Relaxed surfaces of InHfCr2K2S8 (C2/m)

Miller indices refer to the conventional cell with roughly a = 12.5 Å, b = 7.2 Å, c = 8.7 Å, beta = 118.7°. A slab's termination, or an adsorbate's site, needn't be the most stable one. Unless it was free, the lattice is the bulk crystal's, which may come from another functional.

A (001) slab with H added as an adsorbate (4 Cr, 1 H, 2 Hf, 2 In, 4 K and 16 S atoms, net moment 11 μB), relaxed in RPBE with the first 14 atoms held:
29
Lattice="7.2649 0 0 -3.5169 6.3569 0 0 0 31.2601" pbc="T T F"
K -0.044 4.309 6.899
S 0.045 2.034 8.961
S 1.99 5.333 8.961
S 3.518 2.209 9.058
S -1.885 5.395 9.091
Cr 1.771 1.097 10.414
Hf 5.407 1.095 10.404
Cr 3.645 4.276 10.414
In 0.011 4.277 10.46
S 1.912 3.156 11.763
S -3.489 6.341 11.752
S 3.505 0.162 11.875
S 5.303 3.211 11.875
K -0.021 4.296 14.32
K 3.487 2.154 14.37
S 5.447 3.251 16.819
S -0.141 6.327 16.965
S 6.893 0.091 17.102
S 1.49 3.229 17.127
In 3.557 2.254 18.188
Hf -1.99 5.257 18.329
Cr -0.284 2.166 18.437
Cr 1.601 5.329 18.422
S 5.203 1.051 19.729
S -0.192 4.251 19.801
S 3.363 4.367 19.82
S 1.287 1.087 20.029
H 0.386 0.404 20.777
K 3.525 2.24 21.928

A (001) slab with H added as an adsorbate (4 Cr, 1 H, 2 Hf, 2 In, 4 K and 16 S atoms, net moment 11 μB), relaxed in RPBE with the first 14 atoms held:
29
Lattice="7.2649 0 0 -3.5169 6.3569 0 0 0 31.2601" pbc="T T F"
K -0.044 4.309 6.899
S 0.045 2.034 8.961
S 1.99 5.333 8.961
S 3.518 2.209 9.058
S -1.885 5.395 9.091
Cr 1.771 1.097 10.414
Hf 5.407 1.095 10.404
Cr 3.645 4.276 10.414
In 0.011 4.277 10.46
S 1.912 3.156 11.763
S -3.489 6.341 11.752
S 3.505 0.162 11.875
S 5.303 3.211 11.875
K -0.021 4.296 14.32
K 3.562 2.189 14.42
S 6.935 0.207 16.856
S -1.781 3.336 16.913
S -0.021 6.321 16.914
S 1.617 3.345 16.98
Hf -2.111 5.542 18.234
Cr -0.123 2.178 18.297
In 3.523 2.223 18.264
Cr 1.798 5.432 18.3
S -0.019 4.308 19.531
S 5.407 1.111 19.659
S 1.535 1.161 19.797
S 3.488 4.476 19.799
H 0.077 4.248 20.886
K 3.575 2.197 21.801

A (001) slab with H added as an adsorbate (4 Cr, 1 H, 2 Hf, 2 In, 4 K and 16 S atoms, net moment 11 μB), relaxed in RPBE with the first 14 atoms held:
29
Lattice="7.2649 0 0 -3.5169 6.3569 0 0 0 31.2601" pbc="T T F"
K -0.044 4.309 6.899
S 0.045 2.034 8.961
S 1.99 5.333 8.961
S 3.518 2.209 9.058
S -1.885 5.395 9.091
Cr 1.771 1.097 10.414
Hf 5.407 1.095 10.404
Cr 3.645 4.276 10.414
In 0.011 4.277 10.46
S 1.912 3.156 11.763
S -3.489 6.341 11.752
S 3.505 0.162 11.875
S 5.303 3.211 11.875
K -0.021 4.296 14.32
K 3.516 2.21 14.372
S 3.474 0.017 16.865
S 5.415 3.309 16.865
S 6.941 0.191 17.115
S 1.565 3.361 17.169
In 3.495 2.223 18.25
Hf -1.861 5.381 18.249
Cr -0.229 2.262 18.451
Cr 1.658 5.463 18.451
S 5.23 1.2 19.747
S -0.143 4.367 19.798
S 1.339 1.126 19.944
S 3.411 4.64 19.944
H -3.038 6.074 20.172
K 3.389 2.285 21.932

A (001) slab with OH added as an adsorbate (4 Cr, 1 H, 2 Hf, 2 In, 4 K, 1 O and 16 S atoms, net moment 11 μB), relaxed in RPBE with the first 14 atoms held:
30
Lattice="7.2649 0 0 -3.5169 6.3569 0 0 0 31.2601" pbc="T T F"
K -0.044 4.309 6.899
S 0.045 2.034 8.961
S 1.99 5.333 8.961
S 3.518 2.209 9.058
S -1.885 5.395 9.091
Cr 1.771 1.097 10.414
Hf 5.407 1.095 10.404
Cr 3.645 4.276 10.414
In 0.011 4.277 10.46
S 1.912 3.156 11.763
S -3.489 6.341 11.752
S 3.505 0.162 11.875
S 5.303 3.211 11.875
K -0.021 4.296 14.32
K 3.583 2.152 14.392
S 5.522 3.125 16.929
S 1.598 3.235 16.92
S 0.137 6.293 17.043
S 3.614 6.319 17.017
Cr -0.022 2.083 18.315
In 3.432 2.212 18.272
Hf -1.804 5.232 18.399
Cr 1.844 5.174 18.371
S 5.519 0.912 19.576
S 0.077 4.11 19.736
S 1.585 1.007 19.872
S 3.566 4.263 19.863
H -0.32 0.924 21.197
O 5.954 0.892 21.253
K 3.593 2.042 21.948

A (001) slab (4 Cr, 2 Hf, 2 In, 4 K and 16 S atoms, net moment 10.1 μB), relaxed in RPBE with the first 14 atoms held:
28
Lattice="7.2649 0 0 -3.5169 6.3569 0 0 0 31.2601" pbc="T T F"
K -0.044 4.309 6.899
S 0.045 2.034 8.961
S 1.99 5.333 8.961
S 3.518 2.209 9.058
S -1.885 5.395 9.091
Cr 1.771 1.097 10.414
Hf 5.407 1.095 10.404
Cr 3.645 4.276 10.414
In 0.011 4.277 10.46
S 1.912 3.156 11.763
S -3.489 6.341 11.752
S 3.505 0.162 11.875
S 5.303 3.211 11.875
K -0.021 4.296 14.32
K 3.546 2.188 14.44
S -1.76 3.275 16.887
S 0.044 6.322 16.889
S 7.034 0.148 17.015
S 1.632 3.331 17.004
In 3.539 2.206 18.293
Cr -0.099 2.211 18.355
Hf -1.86 5.393 18.353
Cr 1.779 5.383 18.357
S 5.427 1.093 19.675
S 0.027 4.278 19.709
S 1.555 1.153 19.801
S 3.504 4.454 19.802
K 3.585 2.184 21.862
